Relaxed structures from a DFT study of atomic H adsorbed on β-Si3N4(0001) with 6.0 Si-H and 6.0 NH per nm²

They can include metastable forms and reference structures, such as a clean host or a free molecule. Learned potentials proposed many of the starting structures, and made any amorphous part.

A slab (H37N60Si45, net moment 1 μB), relaxed in r2SCAN+rVV10 with the first 60 atoms held:
142
Lattice="13.1581 0 0 -6.5791 11.3953 0 0 0 25" pbc="T T F"
H 10.907 0.976 5
H 6.859 1.361 5
H 1.971 1.461 5
H 4.328 4.775 5
H 0.28 5.159 5
H 8.55 5.26 5
H -2.251 8.573 5
H 6.859 8.957 5
H 1.971 9.058 5
H 4.546 1.866 5.36
H -0.657 2.727 5.36
H 9.268 3.005 5.359
H -2.033 5.664 5.36
H 5.922 6.525 5.36
H 2.689 6.803 5.359
H 4.546 9.463 5.36
H -0.657 10.323 5.36
H -3.89 10.602 5.359
N 8.772 0 6.197
Si 10.487 0.212 6.197
Si 7.731 1.379 6.197
Si 1.52 2.207 6.197
N -0.203 2.392 6.197
N 4.609 2.426 6.197
N 8.752 2.779 6.197
N 2.193 3.798 6.197
Si 3.908 4.011 6.197
Si 1.152 5.177 6.197
Si 8.099 6.006 6.197
N -1.97 6.225 6.197
N 6.376 6.191 6.197
N 2.173 6.577 6.197
N -4.386 7.597 6.197
Si -2.672 7.809 6.197
Si 7.731 8.975 6.197
Si 1.52 9.804 6.197
N -0.203 9.989 6.197
N 4.609 10.023 6.197
N -4.406 10.375 6.197
N 4.386 0 7.649
N 10.985 1.02 7.649
N 1.97 1.372 7.649
N 6.782 1.406 7.649
Si 5.059 1.591 7.649
Si -1.152 2.42 7.649
Si 9.251 3.586 7.649
N -2.193 3.799 7.649
N 4.406 4.818 7.649
N 0.203 5.205 7.649
N 8.549 5.171 7.649
Si -1.52 5.389 7.649
Si 5.427 6.218 7.649
Si 2.672 7.384 7.649
N 4.386 7.597 7.649
N -2.173 8.617 7.649
N 1.97 8.969 7.649
N 6.782 9.003 7.649
Si 5.059 9.188 7.649
Si -1.152 10.017 7.649
Si -3.908 11.183 7.649
N 8.77 0.002 9.109
Si 10.485 0.204 9.093
Si 7.736 1.386 9.096
Si 1.506 2.215 9.089
N -0.217 2.391 9.103
N 4.613 2.408 9.107
N 8.758 2.791 9.103
N 2.198 3.797 9.116
Si 3.917 3.999 9.099
Si 1.164 5.184 9.094
Si 8.09 6.007 9.092
N -1.96 6.216 9.107
N 6.363 6.198 9.105
N 2.184 6.59 9.106
N 8.77 7.598 9.111
Si -2.671 7.801 9.097
Si 7.736 8.976 9.088
Si 1.509 9.809 9.095
N -0.22 9.985 9.105
N 4.617 10.013 9.103
N -4.398 10.384 9.108
N 10.965 1.018 10.532
N 1.966 1.385 10.539
N 6.789 1.387 10.535
N 4.401 4.816 10.541
N 0.218 5.18 10.532
N 8.576 5.19 10.528
N -2.221 8.635 10.545
N 1.983 8.995 10.537
N 6.789 8.995 10.532
Si -3.893 11.228 10.525
Si 5.079 1.595 10.578
Si -1.16 2.4 10.567
Si 9.247 3.595 10.567
Si -1.496 5.375 10.562
Si 5.421 6.209 10.57
Si 2.659 7.408 10.57
Si 5.062 9.193 10.569
Si -1.152 9.999 10.575
N -2.189 3.79 10.668
N 4.385 7.6 10.681
N -2.196 11.389 10.673
N 6.46 6.208 11.944
N -1.962 6.264 11.95
Si 10.467 0.259 12.01
Si 7.694 1.351 12.019
Si 1.57 2.236 12.009
N -0.14 2.357 11.95
N 4.579 2.47 11.961
N 8.7 2.744 11.95
Si 3.911 4.046 12.018
Si 1.124 5.165 12.01
Si 8.165 5.991 12.002
N 2.114 6.559 11.956
Si -2.63 7.832 12.027
Si 7.653 8.838 12.01
Si 1.547 9.798 12.017
N -0.156 9.965 11.961
N 4.619 10.098 11.96
N -4.349 7.602 12.141
N -4.536 10.407 12.05
N 8.769 0.001 12.152
N 2.202 3.823 12.154
H -5.215 11.07 12.445
H 4.519 1.9 12.805
H -0.604 2.628 12.808
H 9.182 2.994 12.804
H -1.896 5.751 12.819
H 5.984 6.37 12.822
H 2.583 6.822 12.812
H 4.529 9.536 12.797
H -0.634 10.275 12.81
H -3.797 10.395 12.828
H 10.941 1.052 13.165
H 2.007 1.411 13.159
H 6.779 1.371 13.175
H 4.391 4.838 13.171
H 0.21 5.169 13.171
H 8.592 5.205 13.175
H -2.188 8.626 13.187
H 6.757 8.929 13.171
H 2.006 8.996 13.171

A slab (H37N60Si45, net moment 1 μB), relaxed in r2SCAN+rVV10 with the first 60 atoms held:
142
Lattice="13.1581 0 0 -6.5791 11.3953 0 0 0 25" pbc="T T F"
H 10.91 0.98 5
H 6.86 1.36 5
H 1.97 1.46 5
H 4.33 4.78 5
H 0.28 5.16 5
H 8.55 5.26 5
H -2.25 8.57 5
H 6.86 8.96 5
H 1.97 9.06 5
H 4.55 1.87 5.36
H -0.66 2.73 5.36
H 9.27 3 5.36
H -2.03 5.66 5.36
H 5.92 6.52 5.36
H 2.69 6.8 5.36
H 4.55 9.46 5.36
H -0.66 10.32 5.36
H -3.89 10.6 5.36
N 8.77 0 6.2
Si 10.49 0.21 6.2
Si 7.73 1.38 6.2
Si 1.52 2.21 6.2
N -0.2 2.39 6.2
N 4.61 2.43 6.2
N 8.75 2.78 6.2
N 2.19 3.8 6.2
Si 3.91 4.01 6.2
Si 1.15 5.18 6.2
Si 8.1 6.01 6.2
N -1.97 6.22 6.2
N 6.38 6.19 6.2
N 2.17 6.58 6.2
N 8.768 7.6 6.2
Si -2.67 7.81 6.2
Si 7.73 8.98 6.2
Si 1.52 9.8 6.2
N -0.2 9.99 6.2
N 4.61 10.02 6.2
N -4.41 10.38 6.2
N 4.39 0 7.65
N 10.98 1.02 7.65
N 1.97 1.37 7.65
N 6.78 1.41 7.65
Si 5.06 1.59 7.65
Si -1.15 2.42 7.65
Si 9.25 3.59 7.65
N -2.19 3.8 7.65
N 4.41 4.82 7.65
N 0.2 5.2 7.65
N 8.55 5.17 7.65
Si -1.52 5.39 7.65
Si 5.43 6.22 7.65
Si 2.67 7.38 7.65
N 4.39 7.6 7.65
N -2.17 8.62 7.65
N 1.97 8.97 7.65
N 6.78 9 7.65
Si 5.06 9.19 7.65
Si -1.15 10.02 7.65
Si -3.91 11.18 7.65
N 8.771 0.001 9.114
Si 10.487 0.203 9.096
Si 7.739 1.388 9.095
Si 1.51 2.21 9.095
N -0.217 2.391 9.105
N 4.615 2.413 9.104
N 8.76 2.793 9.105
N 2.194 3.798 9.111
Si 3.91 4.001 9.095
Si 1.159 5.181 9.095
Si 8.09 6.009 9.096
N -1.962 6.213 9.105
N 6.363 6.191 9.105
N 2.18 6.587 9.104
N -4.385 7.597 9.111
Si -2.669 7.8 9.095
Si 7.738 8.98 9.095
Si 1.51 9.809 9.095
N -0.218 9.991 9.105
N 4.616 10.012 9.105
N -4.399 10.387 9.105
N 10.962 1.023 10.535
N 1.984 1.39 10.535
N 6.791 1.387 10.534
N 4.383 4.822 10.533
N 0.212 5.184 10.534
N 8.563 5.189 10.535
N -2.196 8.62 10.534
N 1.985 8.987 10.533
N 6.79 8.98 10.533
Si 5.077 1.594 10.57
Si -1.16 2.405 10.57
Si 9.242 3.601 10.57
Si -1.503 5.39 10.569
Si 5.419 6.204 10.569
Si 2.663 7.399 10.568
Si 5.075 9.187 10.569
Si -1.159 10.001 10.571
Si -3.918 11.197 10.571
N 4.386 0 10.687
N -2.193 3.799 10.685
N 4.386 7.597 10.683
Si 10.476 0.254 12.008
Si 7.7 1.347 12.008
Si 1.563 2.197 12.009
N -0.143 2.362 11.954
N 4.608 2.498 11.952
N 8.697 2.741 11.954
Si 3.895 4.056 12.008
Si 1.121 5.146 12.008
Si 8.14 5.995 12.009
N 6.435 6.161 11.953
N -1.974 6.292 11.954
N 2.117 6.541 11.953
Si -2.684 7.852 12.008
Si 7.698 8.943 12.008
Si 1.565 9.792 12.008
N -0.141 9.954 11.952
N 4.606 10.089 11.953
N -4.468 10.338 11.952
N 8.773 0 12.158
N 2.193 3.799 12.158
N -4.387 7.596 12.158
H 4.561 1.941 12.797
H -0.6 2.681 12.799
H 9.201 2.977 12.799
H -2.021 5.738 12.798
H 5.977 6.475 12.799
H 2.619 6.779 12.798
H 4.561 9.536 12.798
H -0.6 10.272 12.798
H -3.963 10.577 12.797
H 10.946 1.04 13.172
H 2.013 1.396 13.171
H 6.782 1.357 13.17
H 4.363 4.844 13.17
H 0.205 5.161 13.171
H 8.586 5.195 13.172
H -2.216 8.642 13.17
H 2.013 8.993 13.17
H 6.781 8.954 13.17
H 4.386 0.001 13.545
